Relaxed surfaces of AcLuO3 (Pnma)

Miller indices refer to the conventional cell with roughly a = 6.0 Å, b = 8.5 Å, c = 5.9 Å. A slab's termination, or an adsorbate's site, needn't be the most stable one. Unless it was free, the lattice is the bulk crystal's, which may come from another functional.

A (100) slab (8 Ac, 8 Lu and 24 O atoms), relaxed in r2SCAN:
40
Lattice="5.9486 0 0 0 8.4806 0 0 0 27.3861" pbc="T T F"
O 0.94 4.361 8.271
O 0.94 8.36 8.271
Ac 0.125 2.12 8.935
O 3.567 6.36 8.877
Lu 2.846 4.342 9.219
Lu 2.846 8.379 9.219
O 2.548 2.12 9.324
Ac 5.944 6.36 9.289
O 4.723 0.462 10.352
O 4.723 3.778 10.352
O 1.879 4.686 11.029
O 1.879 8.035 11.029
Ac 3.126 2.12 11.872
O 5.372 6.36 11.9
Lu 0.019 4.262 12.136
Lu 0.019 8.459 12.136
O 0.624 2.12 12.286
Ac 2.964 6.36 12.532
O 4.225 0.447 13.414
O 4.225 3.794 13.414
O 1.25 4.687 13.972
O 1.25 8.034 13.972
Ac 5.938 2.12 14.854
O 3.599 6.36 15.1
Lu 2.993 0.022 15.25
Lu 2.993 4.218 15.25
O 2.398 2.12 15.486
Ac 0.152 6.36 15.515
O 4.853 0.446 16.357
O 4.853 3.794 16.357
O 1.749 4.703 17.034
O 1.749 8.018 17.034
Ac 2.97 2.12 18.098
O 5.523 6.36 18.062
Lu 5.82 0.101 18.167
Lu 5.82 4.139 18.167
O 0.592 2.12 18.509
Ac 3.099 6.36 18.451
O 3.914 0.12 19.115
O 3.914 4.12 19.115

A (001) slab (8 Ac, 8 Lu and 24 O atoms), relaxed in r2SCAN:
40
Lattice="6.0788 0 0 0 8.4806 0 0 0 27.1305" pbc="T T F"
O 5.2 0.071 8.288
O 5.2 4.169 8.288
O 2.692 6.36 8.538
Ac 0.221 6.36 8.868
Ac 0.187 2.12 9.049
Lu 3.252 4.314 9.141
Lu 3.252 8.406 9.141
O 2.779 2.12 9.268
O 1.284 4.61 10.352
O 1.284 8.111 10.352
O 4.105 4.607 11.011
O 4.105 8.114 11.011
O 5.752 2.12 11.383
Ac 2.696 6.36 12.032
Lu 6.014 0.009 12.054
Ac 3.201 2.12 12.127
Lu 6.014 4.232 12.054
O 0.157 6.36 12.661
O 1.672 0.546 13.338
O 1.672 3.694 13.338
O 4.712 0.546 13.793
O 4.712 3.694 13.793
O 3.196 6.36 14.469
Ac 0.162 2.12 15.003
Lu 2.975 0.009 15.077
Lu 2.975 4.232 15.077
Ac 5.735 6.36 15.099
O 2.712 2.12 15.747
O 1.065 4.607 16.119
O 1.065 8.114 16.119
O 4.323 4.61 16.778
O 4.323 8.111 16.778
O 5.818 2.12 17.862
Lu 0.213 4.314 17.99
Lu 0.213 8.406 17.99
Ac 3.226 2.12 18.081
Ac 3.261 6.36 18.262
O 5.731 6.36 18.593
O 2.16 0.071 18.843
O 2.16 4.169 18.843

A (121) slab (16 Ac, 16 Lu and 48 O atoms), relaxed in r2SCAN:
80
Lattice="8.5051 0 0 -0.1841 12.0093 0 0 0 27.4212" pbc="T T F"
O 4.144 2.002 8.25
O 8.337 9.922 8.324
O 8.349 3.843 8.359
O 4.287 8.118 8.356
O 2.155 5.717 8.744
Ac 2.165 3.15 9.063
Ac 6.242 3.024 9.154
Ac 2.132 9 9.247
Lu 4.344 0.15 9.285
Lu 0.08 5.774 9.262
Lu 4.162 6.209 9.294
Ac 6.448 8.816 9.348
Lu -0.079 11.801 9.262
O 6.557 0.547 9.37
O 2.125 11.455 9.382
O 6.384 6.057 9.564
O 4.059 4.2 10.346
O 0.245 7.772 10.292
O 4.747 10.298 10.44
O 0.749 1.648 10.5
O 3.648 7.264 11.008
O 4.111 1.098 11.142
O 0.351 4.856 11.121
O 8.134 10.841 11.104
O 6.489 2.897 11.616
Ac 2.04 0.06 12.102
Ac 6.384 0.117 12.064
O 6.385 8.345 12.102
Lu 0.112 2.943 12.193
Lu 4.368 3.023 12.215
Lu -0.008 8.934 12.197
Lu 4.269 9.019 12.174
O 2.116 9.569 12.197
Ac 6.668 5.878 12.259
Ac 2.288 5.82 12.427
O 2.242 3.123 12.776
O 4.646 4.919 13.317
O 8.298 1.139 13.393
O 0.423 7.137 13.394
O 4.844 10.662 13.543
O 8.006 4.294 13.878
O 4.736 1.808 14.028
O 3.921 7.819 14.028
O 8.204 10.037 14.105
O 2.102 11.833 14.645
Ac 2.056 9.136 14.994
Lu 4.416 0.003 15.229
O 2.228 5.387 15.224
Lu 0.075 5.937 15.247
Lu 4.353 6.022 15.224
Ac 6.181 9.078 15.162
Lu -0.024 11.933 15.206
Ac 2.489 2.886 15.319
O 6.465 6.611 15.319
Ac 6.65 2.83 15.357
O 6.545 0.05 15.805
O 0.417 1.848 16.28
O 4.716 4.115 16.317
O 3.994 10.1 16.3
O 0.697 7.692 16.413
O 3.779 1.299 16.921
O 8.102 4.658 16.981
O 4.1 7.184 17.129
O 0.285 10.756 17.075
O 6.466 8.899 17.858
O 2.22 3.501 18.039
O 6.477 2.399 18.051
Lu 0.185 2.797 18.136
Ac 6.401 6.14 18.073
Lu 0.183 8.747 18.127
Lu 4.423 3.155 18.16
Ac 2.213 5.956 18.174
Lu 4.265 9.182 18.159
Ac 6.607 11.932 18.267
Ac 2.179 11.806 18.358
O 2.19 9.239 18.677
O 4.512 5.034 19.097
O 0.058 6.838 19.066
O 4.5 11.113 19.062
O 0.385 0.945 19.171

A (101) slab (12 Ac, 12 Lu and 36 O atoms), relaxed in r2SCAN with the first 26 atoms held:
60
Lattice="8.4806 0 0 0 8.5051 0 0 0 28.56" pbc="T T F"
Ac 6.36 6.48 12.015
O 4.708 0.264 12.157
O 8.013 0.264 12.157
O 0.468 3.712 12.152
O 3.772 3.712 12.152
Ac 2.12 6.001 12.293
Ac 2.12 1.844 12.391
O 2.12 8.059 13.679
O 4.708 6.201 13.878
O 8.013 6.201 13.878
O 6.36 3.473 14.005
Lu 0 4.068 14.28
Lu 4.24 4.068 14.28
Lu 0 8.321 14.28
Lu 4.24 8.321 14.28
O 2.12 4.664 14.555
O 0.468 1.936 14.682
O 3.772 1.936 14.682
O 6.36 0.078 14.881
Ac 6.36 6.293 16.169
Ac 6.36 2.136 16.267
O 4.708 4.425 16.408
O 8.013 4.425 16.408
O 0.468 7.873 16.403
O 3.772 7.873 16.403
Ac 2.12 1.656 16.545
O 0.678 8.201 7.965
O 3.562 8.201 7.965
Ac 2.12 1.631 8.299
Ac 2.12 6.44 8.295
O 2.12 4.026 9.16
O 4.312 2.049 9.713
O 8.409 2.049 9.713
Lu 4.34 8.391 9.961
Lu 8.381 8.391 9.961
Lu 0.01 4.091 10.136
Lu 4.23 4.091 10.136
O 6.36 7.893 10.055
O 0.508 6.226 10.348
O 3.733 6.226 10.348
O 2.12 0.314 10.427
O 6.36 4.322 10.575
Ac 6.36 2.02 11.897
Ac 2.12 6.117 16.663
O 2.12 3.815 17.985
O 6.36 7.823 18.133
O 4.748 1.911 18.212
O 7.973 1.911 18.212
Lu 4.25 4.046 18.424
Lu 8.471 4.046 18.424
O 2.12 0.244 18.505
Lu 0.1 8.251 18.599
Lu 4.14 8.251 18.599
O 0.071 6.088 18.847
O 4.169 6.088 18.847
O 6.36 4.111 19.4
Ac 6.36 1.697 20.265
Ac 6.36 6.506 20.261
O 4.918 8.441 20.595
O 7.802 8.441 20.595
